Relaxed structures from a DFT study of the Σ3 (55-7)/(-1-13)[1-10] asymmetric tilt grain boundary in fcc Ir

They can include metastable forms and reference structures, such as a clean host or a free molecule. Learned potentials proposed many of the starting structures, and made any amorphous part.

One form of the boundary (Ir66), relaxed in r2SCAN:
66
Lattice="2.7188 0 0 1.3594 13.5259 -0.0023 -1.3594 6.1599 25.9572" pbc="T T T"
Ir 1.359 0 0
Ir 2.719 2.322 0.419
Ir 1.359 4.643 0.79
Ir 2.719 6.96 1.151
Ir 1.359 9.305 1.525
Ir 2.719 11.635 1.893
Ir 1.359 13.923 2.351
Ir 1.359 2.714 2.734
Ir 2.719 5.031 3.117
Ir 1.359 7.376 3.42
Ir 2.719 9.734 3.802
Ir 1.359 12.024 4.273
Ir 2.719 14.315 4.72
Ir 0 3.101 5.065
Ir 1.359 5.417 5.449
Ir 2.719 7.86 5.625
Ir 1.359 10.054 6.184
Ir 2.719 12.317 6.574
Ir 1.359 2.037 7.142
Ir 2.719 6.37 7.549
Ir 1.359 4.352 8.301
Ir 2.719 9.009 8.301
Ir 1.359 13.561 8.399
Ir 2.719 11.466 9.351
Ir 0 2.401 9.492
Ir 1.359 7.024 9.651
Ir 0 4.895 10.641
Ir 1.359 9.462 10.614
Ir 2.719 13.921 10.712
Ir 1.359 11.862 11.737
Ir 1.359 2.861 11.822
Ir 0 7.414 11.93
Ir 1.359 5.319 12.937
Ir 0 9.841 12.979
Ir 1.359 14.363 13.021
Ir 2.719 12.268 14.029
Ir 1.359 16.82 14.136
Ir 1.359 7.819 14.221
Ir 0 5.76 15.246
Ir 1.359 10.219 15.344
Ir 2.719 14.786 15.317
Ir 1.359 12.657 16.307
Ir 2.719 17.28 16.467
Ir 0 8.215 16.607
Ir 1.359 6.12 17.56
Ir 0 10.672 17.658
Ir 1.359 15.329 17.657
Ir 0 13.312 18.41
Ir 1.359 17.644 18.817
Ir 0 7.364 19.385
Ir 1.359 9.627 19.774
Ir 0 11.822 20.334
Ir 1.359 14.265 20.509
Ir 2.719 16.58 20.893
Ir 0 5.366 21.239
Ir 1.359 7.657 21.686
Ir 0 9.948 22.156
Ir 1.359 12.305 22.538
Ir 0 14.651 22.841
Ir 1.359 16.968 23.224
Ir 1.359 5.759 23.607
Ir 0 8.046 24.065
Ir 1.359 10.377 24.434
Ir 0 12.721 24.807
Ir 1.359 15.038 25.168
Ir 0 17.359 25.539

One form of the boundary (Ir66), relaxed in r2SCAN:
66
Lattice="2.7188 0 0 1.3594 13.5259 0.0047 -1.3594 2.6647 26.1481" pbc="T T T"
Ir 0.68 1.147 0.153
Ir 2.039 3.466 0.593
Ir 0.68 5.804 1.024
Ir 2.039 8.122 1.26
Ir 3.399 10.449 1.741
Ir 2.039 12.749 2.211
Ir 2.039 1.538 2.449
Ir 0.68 3.909 2.916
Ir 2.039 6.232 3.372
Ir 0.68 8.533 3.531
Ir 2.039 10.83 4.117
Ir 3.399 13.122 4.587
Ir 0.68 1.963 4.71
Ir 2.039 4.255 5.176
Ir 2.039 7.955 5.678
Ir 3.399 10.87 6.389
Ir 0.68 5.901 6.74
Ir 2.039 1.214 6.79
Ir 2.039 3.773 7.804
Ir 0.68 8.403 7.87
Ir 2.039 12.692 7.85
Ir 0.68 1.739 9
Ir 2.039 6.288 9.025
Ir 0.68 10.735 9.056
Ir 0.68 4.209 10.131
Ir 2.039 8.718 10.201
Ir 3.399 13.223 10.173
Ir 2.039 2.165 11.338
Ir 0.68 6.66 11.33
Ir 2.039 11.176 11.352
Ir 2.039 4.608 12.474
Ir 0.68 9.126 12.51
Ir 2.039 13.64 12.482
Ir 2.039 7.073 13.637
Ir 0.68 2.56 13.665
Ir 0.68 11.592 13.673
Ir 0.68 5.024 14.796
Ir 2.039 9.54 14.817
Ir 0.68 14.034 14.809
Ir 0.68 7.482 15.946
Ir -0.68 2.977 15.975
Ir 2.039 11.991 16.016
Ir 2.039 5.464 17.091
Ir 0.68 9.912 17.122
Ir 2.039 14.461 17.147
Ir 0.68 3.507 18.297
Ir 2.039 7.797 18.277
Ir 0.68 12.427 18.343
Ir 2.039 10.299 19.407
Ir 0.68 14.986 19.357
Ir -0.68 5.33 19.758
Ir 0.68 8.244 20.469
Ir 0.68 11.945 20.972
Ir 2.039 14.236 21.437
Ir -0.68 3.078 21.56
Ir 0.68 5.37 22.03
Ir 2.039 7.666 22.616
Ir 0.68 9.968 22.776
Ir 2.039 12.291 23.232
Ir 0.68 14.662 23.698
Ir 0.68 3.45 23.937
Ir -0.68 5.75 24.407
Ir 0.68 8.078 24.888
Ir 2.039 10.396 25.123
Ir 0.68 12.734 25.554
Ir 2.039 15.053 25.994

One form of the boundary (Ir64), relaxed in r2SCAN:
64
Lattice="2.7188 0 0 1.3594 13.5259 0.0093 0 5.9623 25.2233" pbc="T T T"
Ir 1.359 7.917 0.164
Ir 2.719 10.252 0.538
Ir 1.359 12.574 0.915
Ir 1.359 1.352 1.406
Ir 2.719 3.67 1.787
Ir 1.359 5.987 2.15
Ir 2.719 8.331 2.436
Ir 1.359 10.693 2.828
Ir 2.719 12.974 3.313
Ir 2.719 1.746 3.759
Ir 1.359 4.068 4.113
Ir 2.719 6.385 4.464
Ir 1.359 8.809 4.646
Ir 2.719 11.003 5.211
Ir 1.359 13.268 5.615
Ir 2.719 3.021 6.197
Ir 1.359 7.31 6.57
Ir 1.359 9.95 7.325
Ir 2.719 5.329 7.415
Ir 2.719 14.521 7.433
Ir 1.359 12.418 8.4
Ir 1.359 3.351 8.546
Ir 2.719 7.948 8.675
Ir 2.719 10.41 9.632
Ir 1.359 5.846 9.753
Ir 1.359 14.856 9.752
Ir 2.719 12.813 10.816
Ir 2.719 3.8 10.875
Ir 1.359 8.343 10.943
Ir 1.359 10.777 11.975
Ir 2.719 15.286 12.037
Ir 2.719 6.28 12.057
Ir 1.359 4.22 13.183
Ir 2.719 8.728 13.244
Ir 1.359 13.225 13.162
Ir 2.719 11.162 14.276
Ir 1.359 15.706 14.344
Ir 1.359 6.693 14.403
Ir 2.719 4.649 15.467
Ir 2.719 13.659 15.466
Ir 1.359 9.096 15.587
Ir 1.359 11.557 16.544
Ir 2.719 16.154 16.673
Ir 2.719 7.088 16.819
Ir 1.359 4.985 17.786
Ir 1.359 14.176 17.804
Ir 2.719 9.555 17.894
Ir 2.719 12.196 18.649
Ir 1.359 16.484 19.022
Ir 2.719 6.237 19.605
Ir 1.359 8.502 20.008
Ir 2.719 10.696 20.573
Ir 1.359 13.121 20.755
Ir 2.719 15.438 21.106
Ir 1.359 17.759 21.46
Ir 1.359 6.532 21.906
Ir 2.719 8.812 22.391
Ir 1.359 11.174 22.783
Ir 2.719 13.519 23.069
Ir 1.359 15.835 23.433
Ir 2.719 18.154 23.813
Ir 2.719 6.932 24.304
Ir 1.359 9.254 24.681
Ir 2.719 11.589 25.055

One form of the boundary (Ir69), relaxed in r2SCAN:
69
Lattice="2.7188 0 0 1.3594 13.5259 0.0032 0 -2.5879 27.1183" pbc="T T T"
Ir 2.039 1.156 0.189
Ir 0.68 3.468 0.58
Ir 2.039 5.804 0.977
Ir 3.399 8.116 1.324
Ir 2.039 10.442 1.74
Ir 3.399 12.765 2.139
Ir 0.68 1.563 2.485
Ir 2.039 3.922 2.89
Ir 0.68 6.199 3.341
Ir 2.039 8.526 3.628
Ir 3.399 10.867 4.052
Ir 0.68 -0.35 4.469
Ir 2.039 1.978 4.781
Ir 0.68 4.256 5.184
Ir 3.399 7.508 5.7
Ir 2.039 9.817 6.15
Ir 3.399 12.081 6.629
Ir 0.68 0.842 6.848
Ir 2.039 5.634 6.968
Ir 2.039 3.048 7.316
Ir 2.039 7.95 8.056
Ir 3.399 10.171 8.459
Ir 2.039 0.109 8.951
Ir 0.68 4.601 9.016
Ir 2.039 2.56 10.071
Ir 3.399 7.072 10.104
Ir 2.039 11.647 10.145
Ir 0.68 0.556 11.243
Ir 3.399 9.562 11.17
Ir 2.039 5.06 11.263
Ir 0.68 3.003 12.408
Ir 2.039 7.544 12.395
Ir 3.399 12.033 12.433
Ir 2.039 9.973 13.517
Ir 2.039 0.972 13.602
Ir 3.399 5.472 13.559
Ir 0.68 -1.089 14.686
Ir 2.039 3.401 14.724
Ir 3.399 7.941 14.711
Ir 0.68 1.382 15.949
Ir 2.039 5.885 15.856
Ir 3.399 10.389 15.876
Ir 2.039 -0.703 16.974
Ir 0.68 3.872 17.015
Ir 2.039 8.385 17.048
Ir 3.399 6.344 18.103
Ir 2.039 10.836 18.168
Ir 0.68 0.773 18.66
Ir 2.039 2.994 19.062
Ir 2.039 7.897 19.803
Ir 2.039 5.31 20.15
Ir 3.399 10.102 20.271
Ir 0.68 -1.137 20.49
Ir 2.039 1.128 20.969
Ir 0.68 3.436 21.419
Ir 3.399 6.688 21.935
Ir 2.039 8.966 22.338
Ir 3.399 11.294 22.649
Ir 0.68 0.078 23.067
Ir 2.039 2.418 23.491
Ir 3.399 4.745 23.778
Ir 2.039 7.022 24.229
Ir 3.399 9.382 24.634
Ir 0.68 -1.82 24.98
Ir 2.039 0.502 25.378
Ir 0.68 2.828 25.795
Ir 2.039 5.14 26.142
Ir 3.399 7.476 26.539
Ir 2.039 9.789 26.93

One form of the boundary (Ir63), relaxed in r2SCAN:
63
Lattice="2.7188 0 0 1.3594 13.5259 -0.0008 -1.3594 0.219 24.9883" pbc="T T T"
Ir 0.68 6.763 0
Ir 2.039 9.083 0.451
Ir 3.399 11.394 0.739
Ir 0.68 0.201 1.158
Ir 2.039 2.522 1.575
Ir 0.68 4.832 1.856
Ir 2.039 7.16 2.324
Ir 3.399 9.476 2.795
Ir 2.039 11.791 3.04
Ir 2.039 0.63 3.487
Ir 0.68 2.953 3.924
Ir 2.039 5.254 4.12
Ir 0.68 7.554 4.695
Ir 2.039 9.847 5.172
Ir 3.399 12.223 5.298
Ir 0.68 0.988 5.752
Ir 0.68 4.671 6.261
Ir 2.039 7.601 6.962
Ir 2.039 2.619 7.329
Ir 2.039 11.469 7.373
Ir 0.68 0.497 8.392
Ir 0.68 9.419 8.427
Ir 2.039 5.115 8.453
Ir 0.68 3.01 9.616
Ir 2.039 7.452 9.619
Ir 0.68 11.994 9.586
Ir 2.039 0.933 10.715
Ir 2.039 9.95 10.74
Ir 0.68 5.437 10.788
Ir 2.039 3.38 11.935
Ir 0.68 7.895 11.897
Ir 2.039 12.419 11.939
Ir 0.68 1.324 13.049
Ir 2.039 5.848 13.091
Ir 0.68 10.364 13.054
Ir 0.68 3.794 14.248
Ir 2.039 8.306 14.2
Ir 0.68 12.81 14.273
Ir 2.039 1.75 15.402
Ir 0.68 6.292 15.37
Ir 2.039 10.733 15.372
Ir 0.68 8.628 16.535
Ir 2.039 4.324 16.562
Ir 2.039 13.246 16.596
Ir 0.68 2.275 17.616
Ir 0.68 11.125 17.659
Ir 0.68 6.142 18.026
Ir 2.039 9.072 18.728
Ir 2.039 12.755 19.236
Ir -0.68 1.521 19.69
Ir 0.68 3.896 19.817
Ir 2.039 6.19 20.294
Ir 0.68 8.49 20.868
Ir 2.039 10.79 21.065
Ir 0.68 13.113 21.501
Ir 0.68 1.952 21.948
Ir -0.68 4.267 22.193
Ir 0.68 6.583 22.665
Ir 2.039 8.911 23.133
Ir 0.68 11.222 23.413
Ir 2.039 13.543 23.83
Ir -0.68 2.35 24.25
Ir 0.68 4.66 24.537
